Relaxed structures: F-43m GaSb(110) on P42/mnm MnO2(110)

2 cells of GaSb(110) on 3 of MnO2(110), with [001] along [1-10]; the film is strained by +1.4% and −0.6% in the plane and −0.3% along its normal. The learned potential PET-MAD placed the film on the substrate, for up to three pairs of terminations. DFT then relaxed up to 6 Å on each side of the interface, with the rest of the substrate held and the rest of the film rigid, and the same atoms of each slab alone.

The interface (22 Ga, 42 Mn, 84 O and 22 Sb atoms), relaxed in r2SCAN+rVV10:
170
Lattice="0 6.1953 0 -8.5874 0 0 0 0 57.6" pbc="T T F"
O -7.159 0.004 6.516
O -4.296 0.004 6.516
O -1.434 0.004 6.516
O -5.725 1.947 7.621
O -2.862 1.947 7.621
O 0 1.947 7.621
O -5.726 4.243 7.613
O -2.864 4.243 7.613
O -0.001 4.243 7.613
Mn -5.727 6.193 7.593
Mn -2.864 6.193 7.593
Mn -0.002 6.193 7.593
Mn -7.157 3.096 7.912
Mn -4.294 3.096 7.912
Mn -1.432 3.096 7.912
O -7.156 6.192 8.96
O -4.294 6.192 8.96
O -1.431 6.192 8.96
O -7.156 3.098 9.709
O -4.294 3.098 9.709
O -1.431 3.098 9.709
Mn -7.157 6.194 10.834
Mn -4.294 6.194 10.834
Mn -1.432 6.194 10.834
O -5.726 1.22 10.889
O -2.863 1.22 10.889
O -0.001 1.22 10.889
Mn -5.725 3.097 10.95
Mn -2.863 3.097 10.95
Mn 0 3.097 10.95
O -5.725 4.974 10.892
O -2.863 4.974 10.892
O 0 4.974 10.892
O -7.156 3.098 12.112
O -4.294 3.098 12.112
O -1.431 3.098 12.112
O -7.156 0 12.786
O -4.294 0 12.786
O -1.431 0 12.786
Mn -5.725 0 13.998
Mn -2.862 0 13.998
Mn 0 0 13.998
O -5.725 1.886 13.998
O -2.862 1.886 13.998
O 0 1.886 13.998
Mn -7.156 3.098 13.998
Mn -4.294 3.098 13.998
Mn -1.431 3.098 13.998
O -5.725 4.309 13.998
O -2.862 4.309 13.998
O 0 4.309 13.998
O -7.156 0 15.21
O -4.294 0 15.21
O -1.431 0 15.21
O -7.156 3.098 15.884
O -4.294 3.098 15.884
O -1.431 3.098 15.884
Mn -7.156 0 17.096
Mn -4.294 0 17.096
Mn -1.431 0 17.096
O -5.725 1.212 17.096
O -2.862 1.212 17.096
O 0 1.212 17.096
Mn -5.725 3.098 17.096
Mn -2.862 3.098 17.096
Mn 0 3.098 17.096
O -5.725 4.984 17.096
O -2.862 4.984 17.096
O 0 4.984 17.096
O -7.156 3.098 18.307
O -4.294 3.098 18.307
O -1.431 3.098 18.307
O -7.156 0 18.982
O -4.294 0 18.982
O -1.431 0 18.982
Mn -5.725 0 20.193
Mn -2.862 0 20.193
Mn 0 0 20.193
O -5.725 1.886 20.193
O -2.862 1.886 20.193
O 0 1.886 20.193
Mn -7.156 3.098 20.193
Mn -4.294 3.098 20.193
Mn -1.431 3.098 20.193
O -5.725 4.309 20.193
O -2.862 4.309 20.193
O 0 4.309 20.193
O -7.156 0 21.405
O -4.294 0 21.405
O -1.431 0 21.405
O -7.156 3.098 22.079
O -4.294 3.098 22.079
O -1.431 3.098 22.079
O -5.723 1.206 23.318
O -2.862 1.208 23.31
O -0.002 1.206 23.318
Mn -8.581 3.096 23.28
Mn -5.73 3.096 23.282
Mn -2.863 3.098 23.263
O -5.721 4.985 23.296
O -2.862 4.984 23.285
O -0.003 4.985 23.296
Mn -7.156 6.19 23.289
Mn -4.289 6.191 23.301
Mn -1.436 6.191 23.3
O -7.156 3.104 24.488
O -4.294 3.111 24.461
O -1.43 3.111 24.461
O -7.156 6.15 25.187
O -4.273 6.157 25.225
O -1.452 6.157 25.225
Mn -4.288 3.099 26.333
Mn -1.435 3.099 26.326
Mn -2.862 0.002 26.436
Mn -7.155 3.077 26.419
Mn -8.553 6.154 26.428
Mn -5.76 6.154 26.428
O -5.707 1.866 26.488
O -2.861 1.869 26.464
O -0.017 1.867 26.486
O -2.86 4.314 26.522
O -5.72 4.276 26.561
O -0.005 4.275 26.56
O -7.156 6.178 27.621
O -4.353 6.193 27.723
O -1.373 6.194 27.723
Ga -4.876 1.148 29.103
Ga -0.86 1.155 29.101
Sb -7.16 2.524 29.098
Sb -2.873 2.839 29.249
Ga -7.165 4.252 31.093
Sb -5.035 5.828 31.284
Sb -0.707 5.831 31.281
Ga -2.87 4.365 31.35
Ga -5.057 1.218 33.385
Ga -0.683 1.216 33.384
Sb -2.869 2.712 33.424
Sb -7.164 2.807 33.365
Ga -7.163 4.311 35.538
Ga -2.869 4.311 35.538
Sb -5.016 5.862 35.538
Sb -0.722 5.862 35.538
Ga -5.016 1.213 37.691
Ga -0.722 1.213 37.691
Sb -7.163 2.765 37.691
Sb -2.869 2.765 37.691
Ga -7.163 4.311 39.844
Ga -2.869 4.311 39.844
Sb -5.016 5.862 39.844
Sb -0.722 5.862 39.844
Ga -5.016 1.213 41.997
Ga -0.722 1.213 41.997
Sb -7.163 2.765 41.997
Sb -2.869 2.765 41.997
Ga -7.163 4.311 44.15
Ga -2.869 4.311 44.15
Sb -5.016 5.862 44.15
Sb -0.722 5.862 44.15
Ga -5.013 1.227 46.289
Ga -0.719 1.227 46.289
Sb -7.159 2.789 46.321
Sb -2.866 2.789 46.321
Sb -5.013 5.843 48.422
Sb -0.719 5.843 48.422
Ga -7.158 4.282 48.546
Ga -2.864 4.282 48.546
Ga -5.022 1.67 50.084
Ga -0.728 1.67 50.084
Sb -7.167 2.961 50.867
Sb -2.873 2.961 50.867

The strained slab of F-43m GaSb(110) alone (22 Ga and 22 Sb atoms), relaxed in r2SCAN+rVV10:
44
Lattice="0 6.1953 0 -8.5874 0 0 0 0 35.84" pbc="T T F"
Sb -7.175 2.713 6.896
Sb -2.882 2.714 6.896
Ga -5.03 1.422 7.676
Ga -0.737 1.422 7.676
Ga -7.166 4.032 9.217
Ga -2.872 4.033 9.217
Sb -5.019 5.593 9.336
Sb -0.725 5.595 9.336
Sb -7.167 2.537 11.443
Sb -2.874 2.536 11.443
Ga -5.021 0.974 11.475
Ga -0.727 0.975 11.475
Ga -7.171 4.061 13.614
Ga -2.877 4.061 13.614
Sb -5.024 5.612 13.614
Sb -0.73 5.612 13.614
Ga -5.024 0.963 15.767
Ga -0.73 0.963 15.767
Sb -7.171 2.514 15.767
Sb -2.877 2.514 15.767
Ga -7.171 4.061 17.921
Ga -2.877 4.061 17.921
Sb -5.024 5.612 17.921
Sb -0.73 5.612 17.921
Ga -5.024 0.963 20.073
Ga -0.73 0.963 20.073
Sb -7.171 2.514 20.073
Sb -2.877 2.514 20.073
Ga -7.171 4.061 22.227
Ga -2.877 4.061 22.227
Sb -5.024 5.612 22.227
Sb -0.73 5.612 22.227
Ga -5.021 0.977 24.365
Ga -0.727 0.977 24.365
Sb -7.167 2.538 24.398
Sb -2.873 2.538 24.398
Sb -5.021 5.593 26.499
Sb -0.727 5.593 26.499
Ga -7.165 4.031 26.622
Ga -2.872 4.031 26.622
Ga -5.029 1.419 28.161
Ga -0.736 1.419 28.161
Sb -7.174 2.71 28.944
Sb -2.881 2.71 28.944
